Relaxed surfaces of AlTa4Ir5 (P2/m)

Miller indices refer to the conventional cell with roughly a = 4.7 Å, b = 2.9 Å, c = 22.6 Å, beta = 91.3°. A slab's termination, or an adsorbate's site, needn't be the most stable one. Unless it was free, the lattice is the bulk crystal's, which may come from another functional.

A (001) slab with OH added as an adsorbate (4 Al, 1 H, 20 Ir, 1 O and 16 Ta atoms), relaxed in RPBE with the first 32 atoms held:
42
Lattice="2.9174 4.7785 0 -2.9174 4.7785 0 0 0 35.7275" pbc="T T F"
Al 0 1.604 6.212
Ir -1.459 3.986 6.234
Ir 1.459 3.986 6.234
Al 0 6.382 6.212
Ta 0 3.995 8.377
Ta 0 8.774 8.377
Ir -1.459 6.391 8.512
Ir 1.459 6.391 8.512
Ta 0 1.06 10.814
Ir -1.459 3.439 10.753
Ir 1.459 3.439 10.753
Ta 0 5.839 10.814
Ta 0 2.755 13.14
Ir -1.459 5.13 13.099
Ir 1.459 5.13 13.099
Ta 0 7.533 13.14
Ta 0 4.426 15.443
Ir -1.459 6.809 15.448
Ir 1.459 6.809 15.448
Ta 0 9.205 15.443
Ta 0 1.33 17.784
Ir -1.459 3.725 17.78
Ir 1.459 3.725 17.78
Ta 0 6.108 17.784
Ta 0 3.001 20.087
Ir -1.459 5.404 20.128
Ir 1.459 5.404 20.128
Ta 0 7.78 20.087
Ta 0 4.696 22.413
Ta 0 9.474 22.413
Ir -1.459 7.096 22.474
Ir 1.459 7.096 22.474
Ir 1.459 4.154 24.678
Ta 0.006 1.77 24.804
Ir -1.459 4.063 24.816
Ta -0.006 6.549 24.804
Ir 1.459 5.88 26.938
Ir -1.459 6.372 26.918
Al -0.004 3.797 27.093
Al 0.004 8.575 27.093
O -1.459 3.652 28.396
H -1.459 2.961 29.084

A (001) slab with OH added as an adsorbate (4 Al, 1 H, 20 Ir, 1 O and 16 Ta atoms), relaxed in RPBE with the first 32 atoms held:
42
Lattice="2.9174 4.7785 0 -2.9174 4.7785 0 0 0 35.7275" pbc="T T F"
Al 0 1.604 6.212
Ir -1.459 3.986 6.234
Ir 1.459 3.986 6.234
Al 0 6.382 6.212
Ta 0 3.995 8.377
Ta 0 8.774 8.377
Ir -1.459 6.391 8.512
Ir 1.459 6.391 8.512
Ta 0 1.06 10.814
Ir -1.459 3.439 10.753
Ir 1.459 3.439 10.753
Ta 0 5.839 10.814
Ta 0 2.755 13.14
Ir -1.459 5.13 13.099
Ir 1.459 5.13 13.099
Ta 0 7.533 13.14
Ta 0 4.426 15.443
Ir -1.459 6.809 15.448
Ir 1.459 6.809 15.448
Ta 0 9.205 15.443
Ta 0 1.33 17.784
Ir -1.459 3.725 17.78
Ir 1.459 3.725 17.78
Ta 0 6.108 17.784
Ta 0 3.001 20.087
Ir -1.459 5.404 20.128
Ir 1.459 5.404 20.128
Ta 0 7.78 20.087
Ta 0 4.696 22.413
Ta 0 9.474 22.413
Ir -1.459 7.096 22.474
Ir 1.459 7.096 22.474
Ta 0.009 1.706 24.798
Ir -1.475 4.122 24.763
Ir 1.41 4.091 24.788
Ta 0 6.485 24.771
Ir 1.558 6.623 26.909
Al -0.049 9.044 26.899
Ir -1.317 6.845 27.001
Al -0.013 4.098 27.071
O -0.621 5.201 28.462
H -1.275 4.876 29.104

A (001) slab with OH added as an adsorbate (4 Al, 1 H, 20 Ir, 1 O and 16 Ta atoms), relaxed in RPBE with the first 32 atoms held:
42
Lattice="2.9174 4.7785 0 -2.9174 4.7785 0 0 0 35.7275" pbc="T T F"
Al 0 1.604 6.212
Ir -1.459 3.986 6.234
Ir 1.459 3.986 6.234
Al 0 6.382 6.212
Ta 0 3.995 8.377
Ta 0 8.774 8.377
Ir -1.459 6.391 8.512
Ir 1.459 6.391 8.512
Ta 0 1.06 10.814
Ir -1.459 3.439 10.753
Ir 1.459 3.439 10.753
Ta 0 5.839 10.814
Ta 0 2.755 13.14
Ir -1.459 5.13 13.099
Ir 1.459 5.13 13.099
Ta 0 7.533 13.14
Ta 0 4.426 15.443
Ir -1.459 6.809 15.448
Ir 1.459 6.809 15.448
Ta 0 9.205 15.443
Ta 0 1.33 17.784
Ir -1.459 3.725 17.78
Ir 1.459 3.725 17.78
Ta 0 6.108 17.784
Ta 0 3.001 20.087
Ir -1.459 5.404 20.128
Ir 1.459 5.404 20.128
Ta 0 7.78 20.087
Ta 0 4.696 22.413
Ta 0 9.474 22.413
Ir -1.459 7.096 22.474
Ir 1.459 7.096 22.474
Ir -1.473 4.14 24.711
Ir 1.473 4.14 24.711
Ta 0 1.79 24.818
Ta 0 6.568 24.859
Ir -1.477 6.359 26.933
Ir 1.477 6.359 26.933
Al 0 4.032 26.95
Al 0 8.699 27.409
O 0 8.74 29.17
H 0 0.015 29.664

A (001) slab (4 Al, 20 Ir and 16 Ta atoms), relaxed in RPBE with the first 32 atoms held:
40
Lattice="2.9174 4.7785 0 -2.9174 4.7785 0 0 0 35.7275" pbc="T T F"
Al 0 1.604 6.212
Ir -1.459 3.986 6.234
Ir 1.459 3.986 6.234
Al 0 6.382 6.212
Ta 0 3.995 8.377
Ta 0 8.774 8.377
Ir -1.459 6.391 8.512
Ir 1.459 6.391 8.512
Ta 0 1.06 10.814
Ir -1.459 3.439 10.753
Ir 1.459 3.439 10.753
Ta 0 5.839 10.814
Ta 0 2.755 13.14
Ir -1.459 5.13 13.099
Ir 1.459 5.13 13.099
Ta 0 7.533 13.14
Ta 0 4.426 15.443
Ir -1.459 6.809 15.448
Ir 1.459 6.809 15.448
Ta 0 9.205 15.443
Ta 0 1.33 17.784
Ir -1.459 3.725 17.78
Ir 1.459 3.725 17.78
Ta 0 6.108 17.784
Ta 0 3.001 20.087
Ir -1.459 5.404 20.128
Ir 1.459 5.404 20.128
Ta 0 7.78 20.087
Ta 0 4.696 22.413
Ta 0 9.474 22.413
Ir -1.459 7.096 22.474
Ir 1.459 7.096 22.474
Ir -1.459 4.144 24.719
Ir 1.459 4.144 24.72
Ta 0 1.758 24.846
Ta 0 6.537 24.846
Al 0 4.156 27.018
Ir -1.459 6.552 26.988
Ir 1.459 6.566 26.989
Al 0 8.934 27.018
